Relaxed structures from a DFT study of the reaction MoO2Cl2* → MoOCl2* + O* on Mo(321) precovered with 10.8 H per nm²

They can include metastable forms and reference structures, such as a clean host or a free molecule. Learned potentials proposed many of the starting structures, and made any amorphous part.

A slab (H12Mo66), relaxed in rev-vdW-DF2 with the first 30 atoms held:
78
Lattice="9.9571 0 0 -1.9914 11.1768 0 0 0 25" pbc="T T F"
Mo 0 0 6
Mo 7.966 1.863 6
Mo 5.974 3.726 6
Mo 3.983 5.588 6
Mo 1.991 7.451 6
Mo 0 9.314 6
Mo 2.987 0.532 6.841
Mo 0.996 2.395 6.841
Mo 8.961 4.258 6.841
Mo 6.97 6.121 6.841
Mo 4.978 7.983 6.841
Mo 2.987 9.846 6.841
Mo 5.974 1.065 7.683
Mo 3.983 2.927 7.683
Mo 1.991 4.79 7.683
Mo 0 6.653 7.683
Mo 7.966 8.516 7.683
Mo 5.974 10.379 7.683
Mo 8.961 1.597 8.525
Mo 6.97 3.46 8.525
Mo 4.978 5.322 8.525
Mo 2.987 7.185 8.525
Mo 0.996 9.048 8.525
Mo -0.996 10.911 8.525
Mo 3.983 0.266 9.366
Mo 1.991 2.129 9.366
Mo 0 3.992 9.366
Mo 7.966 5.854 9.366
Mo 5.974 7.717 9.366
Mo 3.983 9.58 9.366
Mo 6.985 0.792 10.213
Mo 4.998 2.661 10.207
Mo 3.003 4.534 10.212
Mo 1.013 6.391 10.216
Mo -0.979 8.249 10.217
Mo 6.988 10.104 10.212
Mo 0.038 1.311 11.062
Mo 8.007 3.171 11.066
Mo 6.011 5.041 11.055
Mo 4.015 6.905 11.056
Mo 2.023 8.765 11.07
Mo 0.046 10.625 11.076
Mo 4.993 0.01 11.905
Mo 3.011 1.882 11.87
Mo 1.029 3.71 11.903
Mo -0.971 5.558 11.92
Mo 6.983 7.434 11.9
Mo 4.986 9.308 11.873
Mo 4.014 4.239 12.747
Mo 7.97 0.497 12.761
Mo 5.997 2.398 12.76
Mo 2.024 6.063 12.768
Mo -0.002 7.94 12.778
Mo 7.95 9.801 12.754
Mo 1.007 1.033 13.529
Mo 8.964 2.888 13.547
Mo 6.944 4.836 13.528
Mo 4.947 6.699 13.478
Mo 3.009 8.528 13.51
Mo 1.032 10.427 13.566
Mo 1.951 3.463 14.224
H 1.147 8.581 14.153
H -0.952 10.435 14.242
H 9.111 1.154 14.313
Mo 4.031 1.67 14.299
H 7.119 3.064 14.281
Mo -0.067 5.299 14.288
Mo 7.841 7.186 14.276
Mo 5.905 9.037 14.315
Mo 3.964 10.961 14.33
H -0.211 7.197 14.654
H 2.448 0.669 14.859
H 2.52 9.783 14.883
H 0.171 3.617 15.131
H 8.065 5.462 15.127
H 5.226 0.967 15.611
H 7.016 8.208 15.619
H 5.124 10.163 15.607
